Relaxed structures: C2/m TaSb2(001) on P63/mmc Ti(0001)

5 cells of TaSb2(001) on 13 of Ti(0001), with [100] along [7-5-20]; the film is strained by +3.1% and −0.3% in the plane and −0.9% along its normal. The learned potential PET-MAD placed the film on the substrate, for up to three pairs of terminations. DFT then relaxed up to 6 Å on each side of the interface, with the rest of the substrate held and the rest of the film rigid, and the same atoms of each slab alone.

The interface (40 Sb, 20 Ta and 65 Ti atoms), relaxed in r2SCAN+rVV10:
125
Lattice="-2.93 10.1498 0 -7.325 -7.6124 0 0 0 38.4" pbc="T T F"
Ti -7.334 -4.228 7.403
Ti -4.404 -4.228 7.403
Ti -8.799 -1.69 7.403
Ti -5.869 -1.69 7.403
Ti -2.939 -1.69 7.403
Ti -7.334 0.847 7.403
Ti -4.404 0.847 7.403
Ti -1.474 0.847 7.403
Ti -8.799 3.385 7.403
Ti -5.869 3.385 7.403
Ti -2.939 3.385 7.403
Ti -4.404 5.922 7.403
Ti -2.939 8.46 7.403
Ti -7.325 -5.922 9.574
Ti -5.86 -3.384 9.574
Ti -7.325 -0.847 9.574
Ti -4.395 -0.847 9.574
Ti -1.465 -0.847 9.574
Ti -8.79 1.691 9.574
Ti -5.86 1.691 9.574
Ti -2.93 1.691 9.574
Ti -7.325 4.228 9.574
Ti -4.395 4.228 9.574
Ti -1.465 4.228 9.574
Ti -5.86 6.765 9.574
Ti -2.93 6.765 9.574
Ti -7.325 -4.229 11.934
Ti -4.395 -4.229 11.934
Ti -8.79 -1.692 11.934
Ti -5.86 -1.692 11.934
Ti -2.93 -1.692 11.934
Ti -7.325 0.846 11.934
Ti -4.395 0.846 11.934
Ti -1.465 0.846 11.934
Ti -8.79 3.383 11.934
Ti -5.86 3.383 11.934
Ti -2.93 3.383 11.934
Ti -4.395 5.921 11.934
Ti -2.93 8.458 11.934
Ti -8.71 1.676 14.124
Ti -7.371 -5.997 14.246
Ti -5.786 -3.374 14.229
Ti -1.503 -0.79 14.163
Ti -1.402 4.234 14.159
Ti -4.465 4.328 14.229
Ti -7.339 -0.855 14.268
Ti -4.461 -0.776 14.329
Ti -2.945 1.585 14.301
Ti -5.788 1.766 14.293
Ti -7.338 4.28 14.301
Ti -2.961 6.645 14.279
Ti -5.82 6.797 14.325
Ti -2.917 3.46 16.232
Ti -2.92 8.448 16.194
Ti -7.29 -4.319 16.362
Ti -7.329 0.87 16.442
Ti -8.789 3.198 16.436
Ti -8.766 -1.797 16.524
Ti -2.832 -1.547 16.501
Ti -4.412 -4.081 16.638
Ti -5.945 -1.827 16.57
Ti -1.411 0.846 16.628
Ti -5.807 3.464 16.595
Ti -4.484 0.998 16.726
Ti -4.45 6.023 16.734
Ta -3.779 3.368 18.721
Ta -3.442 9.018 18.677
Ta -7.505 -3.125 18.757
Ta -4.1 -2.214 18.794
Ta -7.259 2.415 18.757
Sb -6.731 -6.016 18.951
Sb -6.429 -0.447 19.016
Sb -2.914 0.449 19.065
Sb -6.124 5.053 19.056
Sb -2.608 6.111 19.105
Sb -8.84 1.231 20.809
Sb -1.801 3.247 20.802
Sb -5.015 7.803 20.818
Sb -5.613 -3.337 20.885
Sb -5.317 2.24 20.856
Ta -7.971 -1.689 21.287
Ta -4.46 -0.658 21.301
Ta -0.959 0.316 21.259
Ta -7.685 3.909 21.292
Ta -4.169 4.908 21.291
Sb -6.767 -5.862 23.285
Sb -6.474 -0.279 23.285
Sb -2.958 0.736 23.285
Sb -6.181 5.303 23.285
Sb -2.665 6.318 23.285
Sb -7.575 -3.17 23.756
Sb -4.059 -2.155 23.756
Sb -7.282 2.413 23.756
Sb -3.766 3.428 23.756
Sb -3.473 9.01 23.756
Ta -6.069 -1.767 25.737
Ta -2.554 -0.752 25.737
Ta -9.293 2.8 25.737
Ta -5.777 3.815 25.737
Ta -2.26 4.83 25.737
Sb -5.206 -4.664 26.288
Sb -8.429 -0.097 26.288
Sb -4.913 0.918 26.288
Sb -1.397 1.933 26.288
Sb -4.62 6.501 26.288
Sb -7.621 -2.961 27.911
Sb -4.105 -1.946 27.911
Sb -7.328 2.621 27.911
Sb -3.812 3.636 27.911
Sb -3.519 9.218 27.911
Ta -6.776 -5.854 28.415
Ta -6.483 -0.271 28.415
Ta -2.967 0.744 28.415
Ta -6.19 5.311 28.415
Ta -2.674 6.326 28.415
Sb -5.294 -4.411 30.448
Sb -8.517 0.156 30.448
Sb -5.001 1.171 30.448
Sb -1.485 2.186 30.448
Sb -4.708 6.754 30.448
Sb -6.152 -1.468 31.043
Sb -2.636 -0.453 31.043
Sb -9.375 3.099 31.043
Sb -5.859 4.114 31.043
Sb -2.343 5.129 31.043

The strained slab of C2/m TaSb2(001) alone (40 Sb and 20 Ta atoms), relaxed in r2SCAN+rVV10:
60
Lattice="-2.93 10.1498 0 -7.325 -7.6124 0 0 0 25.6" pbc="T T F"
Sb -6.705 -5.951 6.655
Ta -7.571 -2.952 6.748
Ta -4.056 -1.937 6.748
Sb -6.412 -0.369 6.656
Sb -2.896 0.646 6.655
Ta -7.279 2.63 6.748
Ta -3.762 3.645 6.748
Sb -6.119 5.214 6.656
Sb -2.603 6.229 6.655
Ta -3.47 9.228 6.748
Sb -5.554 -3.351 8.624
Sb -8.777 1.216 8.624
Sb -5.261 2.231 8.624
Sb -1.745 3.246 8.624
Sb -4.968 7.814 8.624
Ta -7.944 -1.67 9.051
Ta -4.428 -0.655 9.051
Ta -0.912 0.36 9.051
Ta -7.651 3.913 9.051
Ta -4.135 4.928 9.051
Sb -6.727 -5.851 11.102
Sb -6.434 -0.269 11.102
Sb -2.918 0.746 11.102
Sb -6.141 5.314 11.102
Sb -2.625 6.329 11.102
Sb -7.536 -3.159 11.573
Sb -4.02 -2.144 11.573
Sb -7.243 2.423 11.573
Sb -3.727 3.438 11.573
Sb -3.434 9.021 11.573
Ta -6.03 -1.757 13.554
Ta -2.514 -0.742 13.554
Ta -9.253 2.811 13.554
Ta -5.737 3.826 13.554
Ta -2.221 4.841 13.554
Sb -5.166 -4.654 14.105
Sb -8.389 -0.086 14.105
Sb -4.873 0.929 14.105
Sb -1.357 1.944 14.105
Sb -4.58 6.511 14.105
Sb -7.581 -2.951 15.728
Sb -4.065 -1.936 15.728
Sb -7.288 2.631 15.728
Sb -3.772 3.646 15.728
Sb -3.479 9.229 15.728
Ta -6.736 -5.843 16.232
Ta -6.443 -0.261 16.232
Ta -2.927 0.754 16.232
Ta -6.15 5.322 16.232
Ta -2.634 6.337 16.232
Sb -5.255 -4.4 18.265
Sb -8.478 0.167 18.265
Sb -4.962 1.182 18.265
Sb -1.446 2.197 18.265
Sb -4.669 6.764 18.265
Sb -6.112 -1.458 18.86
Sb -2.596 -0.443 18.86
Sb -9.335 3.11 18.86
Sb -5.819 4.125 18.86
Sb -2.303 5.14 18.86

The interface (40 Sb, 20 Ta and 65 Ti atoms), relaxed in r2SCAN+rVV10:
125
Lattice="-2.93 10.1498 0 -7.325 -7.6124 0 0 0 38.4" pbc="T T F"
Ti -7.334 -4.228 7.09
Ti -4.404 -4.228 7.09
Ti -8.799 -1.69 7.09
Ti -5.869 -1.69 7.09
Ti -2.939 -1.69 7.09
Ti -7.334 0.847 7.09
Ti -4.404 0.847 7.09
Ti -1.474 0.847 7.09
Ti -8.799 3.385 7.09
Ti -5.869 3.385 7.09
Ti -2.939 3.385 7.09
Ti -4.404 5.922 7.09
Ti -2.939 8.46 7.09
Ti -7.325 -5.922 9.261
Ti -5.86 -3.384 9.261
Ti -7.325 -0.847 9.261
Ti -4.395 -0.847 9.261
Ti -1.465 -0.847 9.261
Ti -8.79 1.691 9.261
Ti -5.86 1.691 9.261
Ti -2.93 1.691 9.261
Ti -7.325 4.228 9.261
Ti -4.395 4.228 9.261
Ti -1.465 4.228 9.261
Ti -5.86 6.765 9.261
Ti -2.93 6.765 9.261
Ti -7.325 -4.229 11.62
Ti -4.395 -4.229 11.62
Ti -8.79 -1.692 11.62
Ti -5.86 -1.692 11.62
Ti -2.93 -1.692 11.62
Ti -7.325 0.846 11.62
Ti -4.395 0.846 11.62
Ti -1.465 0.846 11.62
Ti -8.79 3.383 11.62
Ti -5.86 3.383 11.62
Ti -2.93 3.383 11.62
Ti -4.395 5.921 11.62
Ti -2.93 8.458 11.62
Ti -4.556 -0.738 13.73
Ti -8.616 1.919 13.693
Ti -1.397 4.241 13.715
Ti -5.763 -3.027 13.765
Ti -1.439 -1.001 13.753
Ti -4.527 3.999 13.755
Ti -3.166 1.448 13.897
Ti -7.579 -5.992 14.057
Ti -7.487 -0.646 14.126
Ti -3.27 6.466 14.085
Ti -7.277 4.538 14.165
Ti -6.102 1.742 15.121
Ti -3.05 -3.039 15.163
Ti -9.635 0.627 15.646
Ti -6.639 -4.098 15.702
Ti -2.468 2.833 15.662
Ti -5.519 -1.092 16.115
Ti -1.909 0.102 16.102
Ti -8.94 -1.997 16.199
Ti -8.725 3.457 16.171
Ti -5.075 4.623 16.151
Ti -4.454 -4.379 17.516
Ti -4.17 1.287 17.508
Ti -3.948 6.885 17.531
Ti -7.643 0.253 17.551
Ti -0.661 2.243 17.691
Sb -3.374 -1.609 17.764
Sb -6.555 2.92 17.792
Sb -6.882 -2.623 17.979
Sb -3.068 4.039 17.999
Sb -2.808 9.553 17.973
Ta -5.4 -1.038 19.709
Ta -1.958 -0.04 19.719
Ta -8.607 3.514 19.718
Ta -5.187 4.528 19.713
Ta -8.927 -2.049 19.796
Sb -4.583 -3.973 20.307
Sb -7.788 0.596 20.323
Sb -4.297 1.606 20.304
Sb -4.011 7.171 20.317
Sb -0.766 2.608 20.392
Sb -6.965 -2.248 21.889
Sb -3.475 -1.25 21.869
Sb -6.692 3.317 21.875
Sb -3.2 4.339 21.877
Sb -2.89 9.926 21.856
Ta -6.119 -5.199 22.423
Ta -5.836 0.384 22.416
Ta -2.347 1.386 22.421
Ta -5.56 5.961 22.415
Ta -2.04 6.992 22.415
Sb -4.632 -3.781 24.416
Sb -7.855 0.786 24.416
Sb -4.339 1.801 24.416
Sb -0.823 2.816 24.416
Sb -4.046 7.383 24.416
Sb -5.441 -1.089 24.887
Sb -1.925 -0.074 24.887
Sb -8.664 3.478 24.887
Sb -5.148 4.493 24.887
Sb -1.632 5.508 24.887
Ta -7.444 -0.716 26.891
Ta -3.928 0.299 26.891
Ta -0.412 1.314 26.891
Ta -7.151 4.867 26.891
Ta -3.635 5.882 26.891
Sb -6.62 -3.58 27.307
Sb -3.104 -2.565 27.307
Sb -6.327 2.002 27.307
Sb -2.812 3.017 27.307
Sb -2.518 8.599 27.307
Sb -5.461 -0.991 29.104
Sb -1.945 0.024 29.104
Sb -8.684 3.576 29.104
Sb -5.168 4.591 29.104
Sb -1.652 5.606 29.104
Ta -4.651 -3.796 29.342
Ta -7.874 0.771 29.342
Ta -4.358 1.786 29.342
Ta -0.842 2.801 29.342
Ta -4.065 7.368 29.342
Sb -6.287 -4.742 31.4
Sb -5.994 0.84 31.4
Sb -2.478 1.855 31.4
Sb -5.701 6.423 31.4
Sb -2.185 7.438 31.4

The strained slab of C2/m TaSb2(001) alone (40 Sb and 20 Ta atoms), relaxed in r2SCAN+rVV10:
60
Lattice="-2.93 10.1498 0 -7.325 -7.6124 0 0 0 26.88" pbc="T T F"
Sb -7.469 -6.562 6.68
Sb -6.89 -2.659 6.747
Sb -3.997 -0.06 6.685
Sb -6.535 2.958 6.73
Sb -3.505 5.554 6.702
Ta -8.813 -2.034 8.627
Ta -1.925 0.033 8.623
Ta -8.492 3.479 8.631
Ta -5.241 4.498 8.614
Ta -5.538 -1.158 8.652
Sb -8.087 -4.884 9.046
Sb -4.34 1.7 9.033
Sb -4.028 7.32 8.995
Sb -4.591 -3.973 9.071
Sb -7.789 0.608 9.063
Sb -3.171 4.332 10.65
Sb -3.476 -1.275 10.688
Sb -10.173 2.293 10.686
Sb -7 -2.26 10.832
Sb -6.667 3.332 10.817
Ta -2.309 1.358 11.135
Ta -6.122 -5.193 11.203
Ta -5.848 0.389 11.194
Ta -5.541 5.982 11.187
Ta -2.038 6.998 11.185
Sb -4.625 -3.775 13.198
Sb -7.848 0.793 13.198
Sb -4.332 1.808 13.198
Sb -0.816 2.823 13.198
Sb -4.039 7.39 13.198
Sb -5.433 -1.083 13.669
Sb -1.917 -0.068 13.669
Sb -8.656 3.485 13.669
Sb -5.14 4.5 13.669
Sb -1.624 5.515 13.669
Ta -7.436 -0.709 15.673
Ta -3.92 0.306 15.673
Ta -0.404 1.321 15.673
Ta -7.143 4.873 15.673
Ta -3.627 5.888 15.673
Sb -6.613 -3.574 16.088
Sb -3.097 -2.559 16.088
Sb -6.32 2.008 16.088
Sb -2.804 3.023 16.088
Sb -2.511 8.606 16.088
Sb -5.453 -0.985 17.886
Sb -1.937 0.03 17.886
Sb -8.676 3.583 17.886
Sb -5.16 4.598 17.886
Sb -1.644 5.613 17.886
Ta -4.644 -3.79 18.124
Ta -7.867 0.778 18.124
Ta -4.351 1.793 18.124
Ta -0.835 2.808 18.124
Ta -4.058 7.375 18.124
Sb -6.279 -4.736 20.182
Sb -5.986 0.847 20.182
Sb -2.47 1.862 20.182
Sb -5.693 6.429 20.182
Sb -2.177 7.444 20.182

The interface (40 Sb, 20 Ta and 65 Ti atoms), relaxed in r2SCAN+rVV10:
125
Lattice="-2.93 10.1498 0 -7.325 -7.6124 0 0 0 38.4" pbc="T T F"
Ti -7.334 -4.228 7.628
Ti -4.404 -4.228 7.628
Ti -8.799 -1.69 7.628
Ti -5.869 -1.69 7.628
Ti -2.939 -1.69 7.628
Ti -7.334 0.847 7.628
Ti -4.404 0.847 7.628
Ti -1.474 0.847 7.628
Ti -8.799 3.385 7.628
Ti -5.869 3.385 7.628
Ti -2.939 3.385 7.628
Ti -4.404 5.922 7.628
Ti -2.939 8.46 7.628
Ti -7.325 -5.922 9.799
Ti -5.86 -3.384 9.799
Ti -7.325 -0.847 9.799
Ti -4.395 -0.847 9.799
Ti -1.465 -0.847 9.799
Ti -8.79 1.691 9.799
Ti -5.86 1.691 9.799
Ti -2.93 1.691 9.799
Ti -7.325 4.228 9.799
Ti -4.395 4.228 9.799
Ti -1.465 4.228 9.799
Ti -5.86 6.765 9.799
Ti -2.93 6.765 9.799
Ti -7.325 -4.229 12.159
Ti -4.395 -4.229 12.159
Ti -8.79 -1.692 12.159
Ti -5.86 -1.692 12.159
Ti -2.93 -1.692 12.159
Ti -7.325 0.846 12.159
Ti -4.395 0.846 12.159
Ti -1.465 0.846 12.159
Ti -8.79 3.383 12.159
Ti -5.86 3.383 12.159
Ti -2.93 3.383 12.159
Ti -4.395 5.921 12.159
Ti -2.93 8.458 12.159
Ti -1.48 -0.865 14.445
Ti -8.84 1.767 14.36
Ti -7.254 4.218 14.427
Ti -5.866 6.821 14.437
Ti -2.788 6.79 14.428
Ti -7.39 -5.901 14.472
Ti -5.873 -3.46 14.537
Ti -7.319 -0.897 14.495
Ti -4.455 -0.841 14.522
Ti -5.778 1.751 14.523
Ti -4.438 4.245 14.452
Ti -2.973 1.611 14.578
Ti -1.478 4.262 14.6
Ti -7.465 0.959 16.532
Ti -8.697 3.506 16.595
Ti -4.239 6.029 16.554
Ti -2.87 8.472 16.61
Ti -4.231 -4.28 16.693
Ti -2.914 -1.652 16.7
Ti -3.123 3.377 16.719
Ti -7.357 -4.315 16.81
Ti -5.938 -1.819 16.775
Ti -1.426 0.741 16.778
Ti -5.858 3.383 16.8
Ti -8.75 -1.653 16.854
Ti -4.532 0.72 16.89
Sb -4.238 -2.602 18.941
Sb -6.803 -0.131 18.873
Sb -9.575 2.417 18.879
Sb -4.607 4.956 18.94
Sb -1.841 2.481 18.953
Sb -7.65 4.514 19.202
Sb -2.708 7.06 19.202
Sb -7.234 -3.045 19.317
Sb -2.32 -0.5 19.285
Sb -4.884 2.005 19.332
Ta -5.293 -3.693 21.322
Ta -7.989 -1.136 21.272
Ta -2.949 1.408 21.347
Ta -5.66 3.89 21.301
Ta -3.272 8.977 21.286
Sb -7.415 -5.89 21.875
Sb -5.098 -0.804 21.876
Sb -7.734 1.725 21.861
Sb -2.755 4.279 21.873
Sb -5.378 6.796 21.878
Sb -7.155 -2.937 23.427
Sb -2.159 -0.424 23.445
Sb -4.803 2.128 23.457
Sb -7.439 4.655 23.463
Sb -2.453 7.202 23.454
Ta -4.277 -2.615 24
Ta -6.914 -0.078 24
Ta -9.551 2.46 24
Ta -1.933 2.459 24
Ta -4.57 4.997 24
Sb -7.293 -5.76 25.983
Sb -4.949 -0.685 25.983
Sb -7.586 1.853 25.983
Sb -2.605 4.39 25.983
Sb -5.242 6.928 25.983
Sb -5.366 -3.713 26.454
Sb -8.003 -1.176 26.454
Sb -3.022 1.362 26.454
Sb -5.659 3.899 26.454
Sb -3.315 8.974 26.454
Ta -6.042 -1.79 28.468
Ta -8.679 0.747 28.468
Ta -1.061 0.747 28.468
Ta -3.698 3.285 28.468
Ta -6.335 5.822 28.468
Sb -8.091 -3.918 28.895
Sb -3.11 -1.381 28.895
Sb -5.747 1.156 28.895
Sb -8.384 3.694 28.895
Sb -3.403 6.231 28.895
Ta -7.392 -5.833 30.799
Sb -5.256 -3.606 30.819
Sb -7.893 -1.068 30.819
Ta -5.048 -0.758 30.799
Sb -2.912 1.469 30.819
Ta -7.685 1.78 30.799
Sb -5.549 4.007 30.819
Ta -2.704 4.317 30.799
Ta -5.341 6.854 30.799
Sb -3.205 9.082 30.819

The strained slab of C2/m TaSb2(001) alone (40 Sb and 20 Ta atoms), relaxed in r2SCAN+rVV10:
60
Lattice="-2.93 10.1498 0 -7.325 -7.6124 0 0 0 25.6" pbc="T T F"
Sb -4.545 -2.853 6.741
Sb -7.177 -0.32 6.74
Sb -9.816 2.223 6.741
Sb -2.199 2.219 6.74
Sb -4.833 4.757 6.741
Sb -7.359 -3.141 7.423
Sb -2.376 -0.602 7.421
Sb -5.013 1.936 7.421
Sb -7.647 4.476 7.419
Sb -2.667 7.014 7.419
Ta -5.33 -3.67 9.369
Ta -7.966 -1.133 9.369
Ta -2.986 1.404 9.369
Ta -5.622 3.942 9.369
Ta -3.278 9.018 9.369
Sb -7.431 -5.861 9.868
Sb -5.087 -0.786 9.868
Sb -7.723 1.751 9.868
Sb -2.742 4.289 9.868
Sb -5.379 6.827 9.868
Sb -7.135 -2.912 11.519
Sb -2.154 -0.374 11.519
Sb -4.791 2.163 11.519
Sb -7.428 4.701 11.519
Sb -2.447 7.238 11.519
Ta -4.256 -2.568 12.038
Ta -6.893 -0.031 12.038
Ta -9.53 2.507 12.038
Ta -1.912 2.507 12.038
Ta -4.549 5.044 12.038
Sb -7.272 -5.712 14.022
Sb -4.928 -0.637 14.022
Sb -7.565 1.9 14.022
Sb -2.584 4.437 14.022
Sb -5.221 6.975 14.022
Sb -5.345 -3.666 14.493
Sb -7.982 -1.129 14.493
Sb -3.001 1.409 14.493
Sb -5.638 3.946 14.493
Sb -3.294 9.021 14.493
Ta -6.021 -1.743 16.506
Ta -8.658 0.795 16.506
Ta -1.04 0.795 16.506
Ta -3.677 3.332 16.506
Ta -6.314 5.87 16.506
Sb -8.07 -3.871 16.933
Sb -3.089 -1.334 16.933
Sb -5.726 1.204 16.933
Sb -8.363 3.741 16.933
Sb -3.382 6.279 16.933
Ta -7.372 -5.786 18.837
Ta -5.028 -0.711 18.837
Ta -7.665 1.827 18.837
Ta -2.684 4.364 18.837
Ta -5.321 6.902 18.837
Sb -5.236 -3.558 18.857
Sb -7.873 -1.021 18.857
Sb -2.892 1.517 18.857
Sb -5.529 4.054 18.857
Sb -3.185 9.129 18.857
